Relaxed structures from a DFT study of Mo on Si's site in free-standing monolayer MoSi2N4

They can include metastable forms and reference structures, such as a clean host or a free molecule. Learned potentials proposed many of the starting structures, and made any amorphous part.

A slab (Mo37N144Si71, net moment 2 μB), relaxed in rev-vdW-DF2:
252
Lattice="17.4158 0 0 -8.7079 15.0825 0 0 0 23" pbc="T T F"
N 1.452 0.838 7.95
N 4.353 0.838 7.948
N 7.255 0.838 7.943
N 10.16 0.838 7.943
N 13.063 0.838 7.948
N 15.964 0.837 7.95
N 0 3.353 7.95
N 5.803 3.351 7.944
N 8.708 3.351 7.938
N 11.612 3.351 7.944
N -1.451 5.865 7.948
N 1.45 5.865 7.948
N 4.353 5.864 7.944
N 7.256 5.865 7.936
N 10.16 5.865 7.936
N 13.063 5.864 7.944
N -2.902 8.378 7.943
N 0 8.378 7.946
N 2.902 8.378 7.943
N 5.805 8.379 7.938
N 8.708 8.38 7.936
N 11.611 8.379 7.938
N -4.354 10.894 7.943
N -1.452 10.893 7.944
N 1.451 10.893 7.944
N 4.354 10.894 7.943
N 7.257 10.895 7.944
N 10.159 10.895 7.944
N -5.806 13.408 7.948
N -2.904 13.408 7.946
N 0 13.407 7.944
N 2.904 13.408 7.946
N 5.805 13.408 7.948
N 2.901 3.351 7.951
N 14.515 3.351 7.95
N 8.708 13.409 7.95
Si 0 1.676 8.447
Si 5.805 1.676 8.446
Si 8.708 1.676 8.441
Si 11.611 1.676 8.446
Si 4.353 4.189 8.449
Si 7.256 4.19 8.439
Si 10.159 4.19 8.439
Si 13.062 4.189 8.448
Si -2.903 6.703 8.446
Si 2.902 6.703 8.446
Si 5.805 6.703 8.439
Si 8.708 6.703 8.436
Si 11.61 6.703 8.439
Si -4.354 9.217 8.441
Si -1.451 9.217 8.445
Si 1.451 9.217 8.445
Si 4.354 9.217 8.441
Si 7.257 9.217 8.439
Si 10.159 9.217 8.439
Si -5.805 11.731 8.446
Si -2.903 11.731 8.445
Si 0 11.731 8.445
Si 2.903 11.731 8.445
Si 5.805 11.731 8.446
Si 8.708 11.732 8.448
Si -1.452 14.245 8.445
Si 1.452 14.245 8.445
Si 2.903 1.675 8.451
Si 14.512 1.675 8.45
Si -1.451 4.19 8.45
Si 1.451 4.19 8.451
Si 0 6.703 8.45
Si -7.256 14.244 8.45
Si -4.354 14.245 8.45
Si 4.354 14.245 8.45
Si 7.256 14.244 8.451
N 0 1.676 10.188
N 2.907 1.675 10.196
N 5.804 1.676 10.189
N 8.708 1.676 10.184
N 11.612 1.676 10.189
N 14.509 1.675 10.196
N -1.453 4.194 10.196
N 1.453 4.193 10.196
N 4.352 4.188 10.193
N 7.256 4.191 10.182
N 10.16 4.191 10.182
N 13.064 4.188 10.192
N -2.902 6.702 10.189
N 0 6.701 10.194
N 2.902 6.702 10.189
N 5.806 6.702 10.182
N 8.708 6.703 10.18
N 11.61 6.702 10.182
N -4.354 9.217 10.184
N -1.451 9.217 10.188
N 1.451 9.216 10.188
N 4.354 9.217 10.184
N 7.258 9.217 10.182
N 10.158 9.217 10.182
N -5.806 11.732 10.189
N -2.903 11.732 10.188
N 0 11.731 10.188
N 2.903 11.732 10.188
N 5.806 11.732 10.189
N 8.708 11.734 10.192
N -7.254 14.241 10.196
N -4.356 14.246 10.194
N -1.452 14.245 10.188
N 1.452 14.245 10.188
N 4.356 14.246 10.194
N 7.254 14.241 10.196
Mo 2.903 0 11.447
Mo 5.806 0 11.436
Mo 8.708 0.001 11.432
Mo 11.609 0 11.436
Mo 14.513 0 11.447
Mo 1.465 2.522 11.434
Mo 4.357 2.513 11.442
Mo 7.258 2.516 11.428
Mo 10.157 2.516 11.428
Mo 13.058 2.513 11.442
Mo 15.95 2.522 11.433
Mo -2.904 5.031 11.442
Mo 0 5.028 11.447
Mo 2.904 5.031 11.442
Mo 5.806 5.028 11.431
Mo 8.708 5.029 11.427
Mo 11.609 5.028 11.43
Mo -1.452 7.542 11.436
Mo 1.452 7.542 11.436
Mo 4.357 7.542 11.428
Mo 7.258 7.541 11.427
Mo 10.158 7.541 11.427
Mo 13.059 7.542 11.428
Mo -2.903 10.055 11.432
Mo 0 10.055 11.434
Mo 2.903 10.055 11.432
Mo 5.806 10.052 11.428
Mo 8.708 10.054 11.431
Mo 11.61 10.052 11.428
Mo -7.254 12.566 11.442
Mo -4.354 12.568 11.436
Mo -1.451 12.569 11.434
Mo 1.451 12.569 11.434
Mo 4.354 12.568 11.436
Mo 7.255 12.566 11.442
Mo 8.708 15.066 11.434
N -0.001 1.676 12.614
N 2.908 1.674 12.702
N 5.816 1.679 12.678
N 8.708 1.679 12.674
N 11.6 1.679 12.677
N 14.508 1.674 12.702
N -1.452 4.195 12.702
N 1.452 4.195 12.702
N 4.359 4.192 12.683
N 7.259 4.192 12.673
N 10.157 4.192 12.673
N 13.057 4.192 12.682
N -2.911 6.711 12.677
N 0 6.707 12.686
N 2.911 6.711 12.677
N 5.808 6.704 12.673
N 8.708 6.703 12.672
N 11.607 6.704 12.673
N -4.357 9.216 12.674
N -1.453 9.218 12.679
N 1.453 9.219 12.679
N 4.357 9.216 12.674
N 7.257 9.214 12.673
N 10.158 9.214 12.673
N -5.802 11.72 12.677
N -2.902 11.729 12.679
N 0 11.731 12.68
N 2.902 11.729 12.68
N 5.802 11.72 12.677
N 8.708 11.725 12.682
N -7.252 14.241 12.702
N -4.351 14.243 12.686
N -1.449 14.245 12.68
N 1.449 14.245 12.68
N 4.351 14.243 12.686
N 7.252 14.241 12.702
Si 5.832 1.677 14.421
Si 8.708 1.678 14.417
Si 11.584 1.677 14.421
Si 4.362 4.194 14.427
Si 7.26 4.193 14.417
Si 10.156 4.193 14.417
Si 13.054 4.194 14.427
Si -2.917 6.726 14.421
Si 0 6.722 14.432
Si 2.917 6.726 14.421
Si 5.81 6.705 14.417
Si 8.708 6.703 14.416
Si 11.606 6.705 14.417
Si -4.356 9.216 14.417
Si -1.452 9.223 14.424
Si 1.453 9.223 14.424
Si 4.356 9.216 14.417
Si 7.258 9.212 14.417
Si 10.158 9.212 14.417
Si -5.793 11.707 14.421
Si -2.898 11.727 14.424
Si 0 11.731 14.424
Si 2.898 11.727 14.424
Si 5.793 11.707 14.421
Si 8.708 11.721 14.427
Si -4.337 14.235 14.433
Si -1.446 14.243 14.424
Si 1.446 14.243 14.424
Si 4.338 14.235 14.433
Mo 0 1.676 14.469
Si 2.958 1.666 14.46
Si 14.458 1.665 14.46
Si -1.47 4.243 14.459
Si 1.47 4.243 14.46
Si -7.22 14.202 14.46
Si 7.22 14.202 14.46
N 4.412 0.829 14.931
N 7.272 0.836 14.923
N 10.144 0.836 14.923
N 13.004 0.829 14.932
N 2.915 3.359 14.939
N 5.815 3.354 14.921
N 8.708 3.354 14.918
N 11.601 3.354 14.921
N 14.501 3.358 14.939
N -1.473 5.92 14.931
N 1.473 5.92 14.931
N 4.361 5.873 14.921
N 7.259 5.867 14.919
N 10.157 5.867 14.919
N 13.055 5.872 14.921
N -2.908 8.394 14.923
N 0 8.396 14.927
N 2.908 8.394 14.923
N 5.807 8.378 14.918
N 8.708 8.376 14.918
N 11.609 8.378 14.918
N -4.344 10.881 14.923
N -1.449 10.895 14.925
N 1.449 10.895 14.925
N 4.344 10.881 14.923
N 7.254 10.883 14.921
N 10.162 10.883 14.921
N -5.768 13.361 14.931
N -2.888 13.399 14.927
N 0 13.404 14.925
N 2.889 13.399 14.927
N 5.768 13.361 14.931
N 8.708 13.393 14.939
N 1.635 0.732 15.064
N 15.781 0.732 15.064
N 0 3.564 15.063

A slab (Mo37N144Si71, charge -1, net moment 3 μB), relaxed in rev-vdW-DF2:
252
Lattice="17.4158 0 0 -8.7079 15.0825 0 0 0 23" pbc="T T F"
N 1.451 0.837 7.91
N 4.353 0.837 7.901
N 7.256 0.838 7.897
N 10.161 0.838 7.897
N 13.064 0.838 7.904
N 15.963 0.837 7.906
N -0.001 3.352 7.91
N 2.9 3.35 7.907
N 5.802 3.351 7.899
N 8.708 3.351 7.892
N 11.614 3.351 7.899
N 14.516 3.351 7.91
N -1.45 5.863 7.907
N 1.45 5.866 7.901
N 4.352 5.863 7.899
N 7.256 5.865 7.889
N 10.16 5.865 7.888
N 13.064 5.864 7.899
N -2.902 8.378 7.899
N 0 8.377 7.903
N 2.902 8.378 7.897
N 5.805 8.379 7.892
N 8.708 8.38 7.888
N 11.611 8.38 7.892
N -4.355 10.895 7.899
N -1.452 10.893 7.9
N 1.451 10.893 7.899
N 4.355 10.894 7.897
N 7.258 10.896 7.899
N 10.159 10.896 7.899
N -5.807 13.409 7.907
N -2.904 13.407 7.903
N 0 13.407 7.899
N 2.904 13.408 7.901
N 5.806 13.409 7.904
N 8.709 13.41 7.91
Si -0.001 1.675 8.417
Si 2.903 1.675 8.416
Si 5.804 1.675 8.409
Si 8.708 1.676 8.402
Si 11.612 1.676 8.408
Si 14.514 1.675 8.419
Si -1.45 4.189 8.424
Si 1.451 4.191 8.416
Si 4.352 4.188 8.414
Si 7.255 4.189 8.4
Si 10.16 4.19 8.399
Si 13.065 4.189 8.413
Si -2.901 6.702 8.411
Si 0.001 6.702 8.416
Si 2.901 6.702 8.409
Si 5.805 6.703 8.4
Si 8.708 6.704 8.395
Si 11.612 6.703 8.399
Si -4.354 9.217 8.403
Si -1.451 9.216 8.409
Si 1.451 9.216 8.408
Si 4.354 9.217 8.402
Si 7.257 9.218 8.399
Si 10.159 9.218 8.399
Si -5.806 11.733 8.411
Si -2.903 11.732 8.409
Si 0 11.731 8.408
Si 2.903 11.731 8.407
Si 5.806 11.732 8.408
Si 8.708 11.734 8.413
Si -7.256 14.246 8.424
Si -4.355 14.246 8.416
Si -1.452 14.245 8.408
Si 1.452 14.245 8.407
Si 4.355 14.245 8.414
Si 7.257 14.246 8.419
N 5.803 1.675 10.148
N 8.708 1.675 10.141
N 11.612 1.675 10.148
N 7.255 4.191 10.139
N 10.161 4.191 10.139
N 2.901 6.702 10.148
N 5.806 6.702 10.139
N 8.709 6.704 10.135
N 11.611 6.702 10.139
N -4.353 9.218 10.142
N -1.45 9.217 10.149
N 1.451 9.216 10.148
N 4.353 9.218 10.141
N 7.258 9.218 10.139
N 10.159 9.218 10.139
N -2.903 11.732 10.149
N 0 11.731 10.148
N 2.903 11.732 10.147
N 5.806 11.732 10.148
N -1.452 14.244 10.148
N 1.452 14.244 10.147
N -0.006 1.672 10.152
N 2.912 1.669 10.155
N 14.512 1.675 10.159
N -1.451 4.191 10.165
N 1.45 4.201 10.155
N 4.35 4.187 10.154
N 13.067 4.189 10.153
N -2.901 6.701 10.151
N 0 6.7 10.156
N -5.807 11.734 10.15
N 8.71 11.736 10.153
N -7.255 14.244 10.165
N -4.357 14.246 10.156
N 4.356 14.246 10.154
N 7.255 14.244 10.159
Mo 2.902 0.002 11.414
Mo 5.806 0.001 11.397
Mo 8.708 0.001 11.391
Mo 11.61 0 11.396
Mo 14.513 0 11.41
Mo 1.462 2.52 11.378
Mo 4.355 2.512 11.405
Mo 7.258 2.516 11.385
Mo 10.157 2.516 11.385
Mo 13.06 2.513 11.402
Mo 15.956 2.515 11.408
Mo -2.901 5.029 11.408
Mo 0.001 5.026 11.414
Mo 2.902 5.029 11.405
Mo 5.805 5.028 11.39
Mo 8.708 5.029 11.382
Mo 11.61 5.028 11.388
Mo -4.356 7.542 11.386
Mo -1.451 7.542 11.397
Mo 1.452 7.541 11.397
Mo 4.356 7.541 11.385
Mo 7.258 7.541 11.382
Mo 10.159 7.541 11.382
Mo -5.806 10.053 11.386
Mo -2.902 10.055 11.392
Mo 0 10.055 11.395
Mo 2.903 10.055 11.391
Mo 5.806 10.053 11.385
Mo 8.708 10.055 11.388
Mo -7.255 12.569 11.408
Mo -4.354 12.569 11.397
Mo -1.451 12.569 11.394
Mo 1.451 12.569 11.394
Mo 4.354 12.568 11.396
Mo 7.255 12.567 11.402
Mo 8.705 15.075 11.408
N 0.014 1.684 12.599
N 5.818 1.681 12.635
N 8.707 1.68 12.631
N 11.597 1.68 12.635
N 4.36 4.193 12.648
N 7.261 4.193 12.629
N 10.156 4.193 12.629
N 13.055 4.192 12.642
N -2.912 6.713 12.637
N 0 6.708 12.648
N 2.913 6.712 12.635
N 5.811 6.706 12.629
N 8.709 6.704 12.627
N 11.607 6.705 12.63
N -4.357 9.215 12.632
N -1.452 9.219 12.641
N 1.453 9.219 12.64
N 4.357 9.215 12.631
N 7.258 9.213 12.629
N 10.159 9.213 12.63
N -5.802 11.718 12.637
N -2.901 11.729 12.641
N 0 11.731 12.64
N 2.902 11.729 12.639
N 5.802 11.718 12.635
N 8.707 11.723 12.642
N -4.35 14.243 12.648
N -1.449 14.245 12.639
N 1.449 14.245 12.639
N 4.349 14.242 12.647
N 2.896 1.679 12.661
N 14.504 1.675 12.661
N -1.449 4.192 12.678
N 1.451 4.182 12.661
N -7.253 14.245 12.678
N 7.251 14.237 12.661
Si 2.899 1.685 14.432
Si 5.82 1.679 14.379
Si 8.705 1.678 14.374
Si 11.585 1.676 14.379
Si 14.481 1.653 14.426
Si -1.475 4.24 14.447
Si 1.458 4.182 14.432
Si 4.369 4.198 14.399
Si 7.263 4.193 14.372
Si 10.157 4.193 14.372
Si 13.055 4.19 14.387
Si -2.917 6.728 14.379
Si 0.008 6.707 14.397
Si 2.913 6.715 14.38
Si 5.811 6.707 14.372
Si 8.709 6.704 14.369
Si 11.607 6.704 14.373
Si -4.355 9.217 14.374
Si -1.45 9.22 14.385
Si 1.453 9.219 14.384
Si 4.354 9.213 14.374
Si 7.258 9.213 14.372
Si 10.158 9.213 14.373
Si -5.791 11.706 14.379
Si -2.899 11.731 14.385
Si 0 11.731 14.383
Si 2.899 11.728 14.383
Si 5.793 11.708 14.379
Si 8.705 11.725 14.387
Si -7.224 14.199 14.447
Si -4.347 14.249 14.397
Si -1.449 14.245 14.384
Si 1.447 14.243 14.383
Si 4.346 14.24 14.397
Si 7.221 14.228 14.426
Mo 0.096 1.732 14.492
N 4.399 0.843 14.879
N 7.269 0.838 14.884
N 10.141 0.836 14.884
N 12.998 0.833 14.891
N 2.948 3.378 14.944
N 5.827 3.356 14.882
N 8.71 3.354 14.877
N 11.597 3.355 14.881
N 14.489 3.356 14.906
N -1.48 5.931 14.896
N 1.479 5.902 14.879
N 4.369 5.882 14.882
N 7.262 5.869 14.876
N 10.156 5.868 14.877
N 13.053 5.873 14.881
N -2.91 8.396 14.886
N 0.002 8.391 14.89
N 2.909 8.389 14.884
N 5.809 8.38 14.877
N 8.709 8.376 14.877
N 11.609 8.378 14.877
N -4.343 10.878 14.886
N -1.449 10.894 14.888
N 1.449 10.893 14.888
N 4.343 10.878 14.884
N 7.253 10.879 14.881
N 10.161 10.881 14.881
N -5.763 13.349 14.896
N -2.891 13.403 14.89
N -0.001 13.404 14.887
N 2.889 13.399 14.889
N 5.769 13.354 14.891
N 8.7 13.384 14.906
N 15.761 0.721 15.019
N 1.675 0.68 15.112
N -0.024 3.624 15.112
